Relaxed structures from a DFT study of atomic Cl adsorbed on Ir(111) precovered with 7.8 CO per nm²

They can include metastable forms and reference structures, such as a clean host or a free molecule. Learned potentials proposed many of the starting structures, and made any amorphous part.

A slab (C8ClIr96O8), relaxed in rev-vdW-DF2 with the first 64 atoms held:
113
Lattice="10.9144 0 0 -5.4572 9.4522 0 0 0 27.5" pbc="T T F"
Ir 1.364 0.788 6
Ir 4.093 0.788 6
Ir 6.822 0.788 6
Ir 9.55 0.788 6
Ir 0 3.151 6
Ir 2.729 3.151 6
Ir 5.457 3.151 6
Ir 8.186 3.151 6
Ir -1.364 5.514 6
Ir 1.364 5.514 6
Ir 4.093 5.514 6
Ir 6.822 5.514 6
Ir -2.729 7.877 6
Ir 0 7.877 6
Ir 2.729 7.877 6
Ir 5.457 7.877 6
Ir 0 0 8.228
Ir 2.729 0 8.228
Ir 5.457 0 8.228
Ir 8.186 0 8.228
Ir -1.364 2.363 8.228
Ir 1.364 2.363 8.228
Ir 4.093 2.363 8.228
Ir 6.822 2.363 8.228
Ir -2.729 4.726 8.228
Ir 0 4.726 8.228
Ir 2.729 4.726 8.228
Ir 5.457 4.726 8.228
Ir -4.093 7.089 8.228
Ir -1.364 7.089 8.228
Ir 1.364 7.089 8.228
Ir 4.093 7.089 8.228
Ir 0 1.575 10.456
Ir 2.729 1.575 10.456
Ir 5.457 1.575 10.456
Ir 8.186 1.575 10.456
Ir -1.364 3.938 10.456
Ir 1.364 3.938 10.456
Ir 4.093 3.938 10.456
Ir 6.822 3.938 10.456
Ir -2.729 6.301 10.456
Ir 0 6.301 10.456
Ir 2.729 6.301 10.456
Ir 5.457 6.301 10.456
Ir -4.093 8.665 10.456
Ir -1.364 8.665 10.456
Ir 1.364 8.665 10.456
Ir 4.093 8.665 10.456
Ir 1.364 0.788 12.684
Ir 4.093 0.788 12.684
Ir 6.822 0.788 12.684
Ir 9.55 0.788 12.684
Ir 0 3.151 12.684
Ir 2.729 3.151 12.684
Ir 5.457 3.151 12.684
Ir 8.186 3.151 12.684
Ir -1.364 5.514 12.684
Ir 1.364 5.514 12.684
Ir 4.093 5.514 12.684
Ir 6.822 5.514 12.684
Ir -2.729 7.877 12.684
Ir 0 7.877 12.684
Ir 2.729 7.877 12.684
Ir 5.457 7.877 12.684
Ir 0.009 0.009 14.947
Ir 8.205 0.018 14.897
Ir 1.373 2.36 14.944
Ir 4.074 2.369 14.904
Ir 6.817 2.357 14.88
Ir 9.553 2.351 14.908
Ir -2.716 4.724 14.887
Ir 0.004 4.711 14.885
Ir 2.733 4.711 14.949
Ir 5.458 4.721 14.88
Ir -4.067 7.099 14.906
Ir -1.384 7.094 14.909
Ir 1.364 7.076 14.874
Ir 4.107 7.089 14.878
Ir -0.017 9.449 14.886
Ir -2.733 9.445 14.951
Ir 5.468 1.573 17.029
Ir -1.367 3.935 17.032
Ir 6.835 3.931 17.026
Ir 0.017 6.301 17.034
Ir 5.487 6.28 17.018
Ir 1.351 8.665 17.006
Ir 2.743 6.322 17.069
Ir 4.091 8.639 17.069
Ir 2.761 1.578 17.245
Ir -0.031 1.584 17.269
Ir 8.136 1.577 17.292
Ir 1.348 3.994 17.297
Ir 4.155 3.964 17.301
Ir -2.708 6.238 17.291
Ir -4.111 8.626 17.29
Ir -1.303 8.645 17.292
C -0.164 1.645 19.11
C 2.865 1.605 19.092
C 7.789 1.592 19.107
C 4.468 4.139 19.114
C 1.26 4.318 19.115
C -2.651 5.868 19.102
C -4.237 8.438 19.121
C -0.977 8.527 19.109
Cl 3.241 7.571 19.154
O 2.927 1.621 20.246
O 7.536 1.599 20.235
O 4.679 4.278 20.243
O 1.223 4.553 20.247
O -2.603 5.607 20.228
O -0.763 8.438 20.242
O -0.253 1.685 20.262
O -4.324 8.308 20.267

A slab (C8ClIr96O8), relaxed in rev-vdW-DF2 with the first 64 atoms held:
113
Lattice="10.9144 0 0 -5.4572 9.4522 0 0 0 27.5" pbc="T T F"
Ir 1.364 0.788 6
Ir 4.093 0.788 6
Ir 6.822 0.788 6
Ir 9.55 0.788 6
Ir 0 3.151 6
Ir 2.729 3.151 6
Ir 5.457 3.151 6
Ir 8.186 3.151 6
Ir -1.364 5.514 6
Ir 1.364 5.514 6
Ir 4.093 5.514 6
Ir 6.822 5.514 6
Ir -2.729 7.877 6
Ir 0 7.877 6
Ir 2.729 7.877 6
Ir 5.457 7.877 6
Ir 0 0 8.228
Ir 2.729 0 8.228
Ir 5.457 0 8.228
Ir 8.186 0 8.228
Ir -1.364 2.363 8.228
Ir 1.364 2.363 8.228
Ir 4.093 2.363 8.228
Ir 6.822 2.363 8.228
Ir -2.729 4.726 8.228
Ir 0 4.726 8.228
Ir 2.729 4.726 8.228
Ir 5.457 4.726 8.228
Ir -4.093 7.089 8.228
Ir -1.364 7.089 8.228
Ir 1.364 7.089 8.228
Ir 4.093 7.089 8.228
Ir 0 1.575 10.456
Ir 2.729 1.575 10.456
Ir 5.457 1.575 10.456
Ir 8.186 1.575 10.456
Ir -1.364 3.938 10.456
Ir 1.364 3.938 10.456
Ir 4.093 3.938 10.456
Ir 6.822 3.938 10.456
Ir -2.729 6.301 10.456
Ir 0 6.301 10.456
Ir 2.729 6.301 10.456
Ir 5.457 6.301 10.456
Ir -4.093 8.665 10.456
Ir -1.364 8.665 10.456
Ir 1.364 8.665 10.456
Ir 4.093 8.665 10.456
Ir 1.364 0.788 12.684
Ir 4.093 0.788 12.684
Ir 6.822 0.788 12.684
Ir 9.55 0.788 12.684
Ir 0 3.151 12.684
Ir 2.729 3.151 12.684
Ir 5.457 3.151 12.684
Ir 8.186 3.151 12.684
Ir -1.364 5.514 12.684
Ir 1.364 5.514 12.684
Ir 4.093 5.514 12.684
Ir 6.822 5.514 12.684
Ir -2.729 7.877 12.684
Ir 0 7.877 12.684
Ir 2.729 7.877 12.684
Ir 5.457 7.877 12.684
Ir 8.182 0.003 14.876
Ir 4.099 2.346 14.881
Ir -1.339 2.372 14.906
Ir 1.358 2.362 14.902
Ir 6.828 2.368 14.884
Ir -2.709 4.737 14.909
Ir 2.714 4.718 14.878
Ir 5.472 4.737 14.885
Ir -1.362 7.077 14.945
Ir 1.342 7.086 14.9
Ir 4.097 7.084 14.891
Ir 6.825 7.075 14.913
Ir -2.722 9.438 14.887
Ir 5.455 9.44 14.914
Ir -0.004 4.712 14.959
Ir -0.001 9.446 14.953
Ir 2.751 1.569 17.039
Ir 8.194 1.584 17.021
Ir 4.112 3.929 17.021
Ir 6.82 3.935 17.032
Ir 2.739 6.262 17.008
Ir -4.091 8.655 17.041
Ir 1.401 8.679 17.076
Ir 4.087 8.669 17.072
Ir 0.027 1.515 17.279
Ir 5.486 1.614 17.297
Ir -1.379 3.901 17.281
Ir 1.435 3.913 17.297
Ir -2.757 6.298 17.272
Ir 0.045 6.305 17.264
Ir 5.417 6.283 17.295
Ir -1.376 8.701 17.283
C 0.15 1.18 19.095
C 5.661 1.904 19.114
C -1.523 3.689 19.111
C 1.771 3.823 19.112
C 5.101 6.206 19.114
C -2.881 6.301 19.115
C 0.2 6.399 19.104
C -1.528 8.922 19.113
Cl 2.73 8.685 19.162
O 0.239 0.935 20.221
O 5.795 2.101 20.245
O 1.992 3.757 20.245
O 4.871 6.151 20.246
O -1.599 3.54 20.255
O -2.959 6.308 20.268
O 0.298 6.458 20.254
O -1.626 9.084 20.253

A slab (C8ClIr96O8), relaxed in rev-vdW-DF2 with the first 64 atoms held:
113
Lattice="10.9144 0 0 -5.4572 9.4522 0 0 0 27.5" pbc="T T F"
Ir 1.364 0.788 6
Ir 4.093 0.788 6
Ir 6.822 0.788 6
Ir 9.55 0.788 6
Ir 0 3.151 6
Ir 2.729 3.151 6
Ir 5.457 3.151 6
Ir 8.186 3.151 6
Ir -1.364 5.514 6
Ir 1.364 5.514 6
Ir 4.093 5.514 6
Ir 6.822 5.514 6
Ir -2.729 7.877 6
Ir 0 7.877 6
Ir 2.729 7.877 6
Ir 5.457 7.877 6
Ir 0 0 8.228
Ir 2.729 0 8.228
Ir 5.457 0 8.228
Ir 8.186 0 8.228
Ir -1.364 2.363 8.228
Ir 1.364 2.363 8.228
Ir 4.093 2.363 8.228
Ir 6.822 2.363 8.228
Ir -2.729 4.726 8.228
Ir 0 4.726 8.228
Ir 2.729 4.726 8.228
Ir 5.457 4.726 8.228
Ir -4.093 7.089 8.228
Ir -1.364 7.089 8.228
Ir 1.364 7.089 8.228
Ir 4.093 7.089 8.228
Ir 0 1.575 10.456
Ir 2.729 1.575 10.456
Ir 5.457 1.575 10.456
Ir 8.186 1.575 10.456
Ir -1.364 3.938 10.456
Ir 1.364 3.938 10.456
Ir 4.093 3.938 10.456
Ir 6.822 3.938 10.456
Ir -2.729 6.301 10.456
Ir 0 6.301 10.456
Ir 2.729 6.301 10.456
Ir 5.457 6.301 10.456
Ir -4.093 8.665 10.456
Ir -1.364 8.665 10.456
Ir 1.364 8.665 10.456
Ir 4.093 8.665 10.456
Ir 1.364 0.788 12.684
Ir 4.093 0.788 12.684
Ir 6.822 0.788 12.684
Ir 9.55 0.788 12.684
Ir 0 3.151 12.684
Ir 2.729 3.151 12.684
Ir 5.457 3.151 12.684
Ir 8.186 3.151 12.684
Ir -1.364 5.514 12.684
Ir 1.364 5.514 12.684
Ir 4.093 5.514 12.684
Ir 6.822 5.514 12.684
Ir -2.729 7.877 12.684
Ir 0 7.877 12.684
Ir 2.729 7.877 12.684
Ir 5.457 7.877 12.684
Ir 0 0.006 14.933
Ir 5.464 0.003 14.933
Ir 8.19 0.028 14.899
Ir -1.353 2.355 14.9
Ir 1.381 2.363 14.916
Ir 4.085 2.364 14.918
Ir 6.81 2.355 14.902
Ir 0.003 4.716 14.881
Ir 2.73 4.723 14.926
Ir 5.46 4.713 14.885
Ir 8.19 4.715 14.89
Ir -4.067 7.094 14.909
Ir -1.386 7.092 14.909
Ir 1.354 7.09 14.875
Ir 4.108 7.091 14.876
Ir -2.727 9.445 14.933
Ir -1.353 3.932 17.027
Ir 6.827 3.937 17.031
Ir 0.005 6.291 17.033
Ir 2.738 6.304 17.038
Ir 5.473 6.291 17.026
Ir 1.369 8.654 17.049
Ir 2.737 1.579 17.07
Ir 4.112 8.655 17.054
Ir 8.193 1.594 17.25
Ir 0.031 1.582 17.28
Ir 5.445 1.581 17.292
Ir 1.355 3.98 17.295
Ir 4.119 3.979 17.301
Ir -2.716 6.228 17.292
Ir -4.098 8.634 17.294
Ir -1.339 8.636 17.274
C 0.18 1.632 19.119
C 5.302 1.634 19.129
C 8.197 1.696 19.095
C 1.224 4.339 19.103
C 4.254 4.342 19.108
C -2.708 5.785 19.09
Cl 2.734 7.811 19.064
C -4.254 8.397 19.118
C -1.166 8.398 19.099
O 8.201 1.764 20.249
O 1.144 4.616 20.223
O 4.341 4.622 20.227
O -2.701 5.47 20.203
O -1.039 8.214 20.233
O 0.299 1.664 20.268
O 5.186 1.672 20.279
O -4.367 8.213 20.254

A slab (C8ClIr96O8), relaxed in rev-vdW-DF2 with the first 64 atoms held:
113
Lattice="10.9144 0 0 -5.4572 9.4522 0 0 0 27.5" pbc="T T F"
Ir 1.364 0.788 6
Ir 4.093 0.788 6
Ir 6.822 0.788 6
Ir 9.55 0.788 6
Ir 0 3.151 6
Ir 2.729 3.151 6
Ir 5.457 3.151 6
Ir 8.186 3.151 6
Ir -1.364 5.514 6
Ir 1.364 5.514 6
Ir 4.093 5.514 6
Ir 6.822 5.514 6
Ir -2.729 7.877 6
Ir 0 7.877 6
Ir 2.729 7.877 6
Ir 5.457 7.877 6
Ir 0 0 8.228
Ir 2.729 0 8.228
Ir 5.457 0 8.228
Ir 8.186 0 8.228
Ir -1.364 2.363 8.228
Ir 1.364 2.363 8.228
Ir 4.093 2.363 8.228
Ir 6.822 2.363 8.228
Ir -2.729 4.726 8.228
Ir 0 4.726 8.228
Ir 2.729 4.726 8.228
Ir 5.457 4.726 8.228
Ir -4.093 7.089 8.228
Ir -1.364 7.089 8.228
Ir 1.364 7.089 8.228
Ir 4.093 7.089 8.228
Ir 0 1.575 10.456
Ir 2.729 1.575 10.456
Ir 5.457 1.575 10.456
Ir 8.186 1.575 10.456
Ir -1.364 3.938 10.456
Ir 1.364 3.938 10.456
Ir 4.093 3.938 10.456
Ir 6.822 3.938 10.456
Ir -2.729 6.301 10.456
Ir 0 6.301 10.456
Ir 2.729 6.301 10.456
Ir 5.457 6.301 10.456
Ir -4.093 8.665 10.456
Ir -1.364 8.665 10.456
Ir 1.364 8.665 10.456
Ir 4.093 8.665 10.456
Ir 1.364 0.788 12.684
Ir 4.093 0.788 12.684
Ir 6.822 0.788 12.684
Ir 9.55 0.788 12.684
Ir 0 3.151 12.684
Ir 2.729 3.151 12.684
Ir 5.457 3.151 12.684
Ir 8.186 3.151 12.684
Ir -1.364 5.514 12.684
Ir 1.364 5.514 12.684
Ir 4.093 5.514 12.684
Ir 6.822 5.514 12.684
Ir -2.729 7.877 12.684
Ir 0 7.877 12.684
Ir 2.729 7.877 12.684
Ir 5.457 7.877 12.684
Ir 5.46 0.003 14.885
Ir 8.202 0.015 14.9
Ir 1.364 2.357 14.879
Ir 4.104 2.368 14.901
Ir 6.81 2.362 14.947
Ir 9.534 2.365 14.91
Ir -0.015 4.736 14.894
Ir 2.738 4.734 14.903
Ir 5.467 4.706 14.916
Ir 8.185 4.716 14.911
Ir -4.079 7.082 14.91
Ir -1.37 7.077 14.908
Ir 1.362 7.083 14.894
Ir 4.116 7.092 14.88
Ir -2.74 9.44 14.888
Ir -0.004 0.021 14.951
Ir 2.732 1.565 17.029
Ir -1.344 3.942 17.044
Ir 1.367 3.939 17.024
Ir 5.476 6.291 17.034
Ir -1.357 8.658 17.037
Ir 1.346 8.658 17.015
Ir 2.759 6.303 17.064
Ir 4.101 8.635 17.069
Ir 5.424 1.516 17.289
Ir 8.201 1.538 17.276
Ir 0.037 1.622 17.297
Ir 4.049 3.942 17.29
Ir 6.825 3.938 17.263
Ir -2.7 6.298 17.282
Ir 0.049 6.294 17.294
Ir -4.078 8.673 17.285
C 5.185 1.22 19.099
C 8.246 1.317 19.109
C 0.205 2.037 19.093
C 6.762 3.914 19.11
C 3.732 3.998 19.109
C 0.342 6.244 19.117
C -2.584 6.315 19.122
C -4.157 8.738 19.127
Cl 3.534 7.419 19.151
O 5.021 1.022 20.227
O 0.321 2.319 20.208
O 3.503 4.04 20.241
O 8.275 1.151 20.253
O 6.697 3.875 20.263
O 0.565 6.205 20.25
O -2.493 6.335 20.274
O -4.239 8.791 20.278

A slab (C8Ir96O8), relaxed in rev-vdW-DF2 with the first 64 atoms held:
112
Lattice="10.9144 0 0 -5.4572 9.4522 0 0 0 27.5" pbc="T T F"
Ir 1.364 0.788 6
Ir 4.093 0.788 6
Ir 6.822 0.788 6
Ir 9.55 0.788 6
Ir 0 3.151 6
Ir 2.729 3.151 6
Ir 5.457 3.151 6
Ir 8.186 3.151 6
Ir -1.364 5.514 6
Ir 1.364 5.514 6
Ir 4.093 5.514 6
Ir 6.822 5.514 6
Ir -2.729 7.877 6
Ir 0 7.877 6
Ir 2.729 7.877 6
Ir 5.457 7.877 6
Ir 0 0 8.228
Ir 2.729 0 8.228
Ir 5.457 0 8.228
Ir 8.186 0 8.228
Ir -1.364 2.363 8.228
Ir 1.364 2.363 8.228
Ir 4.093 2.363 8.228
Ir 6.822 2.363 8.228
Ir -2.729 4.726 8.228
Ir 0 4.726 8.228
Ir 2.729 4.726 8.228
Ir 5.457 4.726 8.228
Ir -4.093 7.089 8.228
Ir -1.364 7.089 8.228
Ir 1.364 7.089 8.228
Ir 4.093 7.089 8.228
Ir 0 1.575 10.456
Ir 2.729 1.575 10.456
Ir 5.457 1.575 10.456
Ir 8.186 1.575 10.456
Ir -1.364 3.938 10.456
Ir 1.364 3.938 10.456
Ir 4.093 3.938 10.456
Ir 6.822 3.938 10.456
Ir -2.729 6.301 10.456
Ir 0 6.301 10.456
Ir 2.729 6.301 10.456
Ir 5.457 6.301 10.456
Ir -4.093 8.665 10.456
Ir -1.364 8.665 10.456
Ir 1.364 8.665 10.456
Ir 4.093 8.665 10.456
Ir 1.364 0.788 12.684
Ir 4.093 0.788 12.684
Ir 6.822 0.788 12.684
Ir 9.55 0.788 12.684
Ir 0 3.151 12.684
Ir 2.729 3.151 12.684
Ir 5.457 3.151 12.684
Ir 8.186 3.151 12.684
Ir -1.364 5.514 12.684
Ir 1.364 5.514 12.684
Ir 4.093 5.514 12.684
Ir 6.822 5.514 12.684
Ir -2.729 7.877 12.684
Ir 0 7.877 12.684
Ir 2.729 7.877 12.684
Ir 5.457 7.877 12.684
Ir 0.015 -0.001 14.885
Ir 5.444 0.002 14.922
Ir 8.182 0.001 14.881
Ir -1.339 2.374 14.911
Ir 1.355 2.365 14.912
Ir 4.101 2.352 14.889
Ir 6.828 2.368 14.891
Ir -2.709 4.736 14.91
Ir 2.717 4.715 14.886
Ir 5.471 4.739 14.895
Ir -1.361 7.079 14.945
Ir 1.341 7.079 14.892
Ir 4.097 7.078 14.884
Ir 6.827 7.077 14.91
Ir -2.721 9.442 14.888
Ir -0.002 4.715 14.965
Ir 8.199 1.534 17.042
Ir 2.752 1.57 17.041
Ir 4.113 3.932 17.03
Ir 6.818 3.935 17.036
Ir 2.739 6.311 17.031
Ir -4.099 8.659 17.036
Ir 4.075 8.661 17.04
Ir 1.415 8.667 17.05
Ir 0.017 1.507 17.284
Ir 5.499 1.604 17.299
Ir -1.383 3.898 17.268
Ir 1.434 3.918 17.289
Ir -2.758 6.297 17.267
Ir 0.052 6.319 17.27
Ir 5.41 6.299 17.295
Ir -1.37 8.703 17.264
C 0.096 1.143 19.097
C 5.697 1.867 19.118
C -1.514 3.698 19.103
C 1.755 3.813 19.108
C -2.883 6.298 19.11
C 5.07 6.309 19.113
C 0.246 6.446 19.105
C -1.539 8.928 19.095
O 0.16 0.887 20.223
O 5.845 2.05 20.249
O -1.58 3.56 20.249
O 1.963 3.736 20.242
O 4.825 6.317 20.242
O -1.653 9.087 20.234
O -2.963 6.303 20.262
O 0.369 6.524 20.252
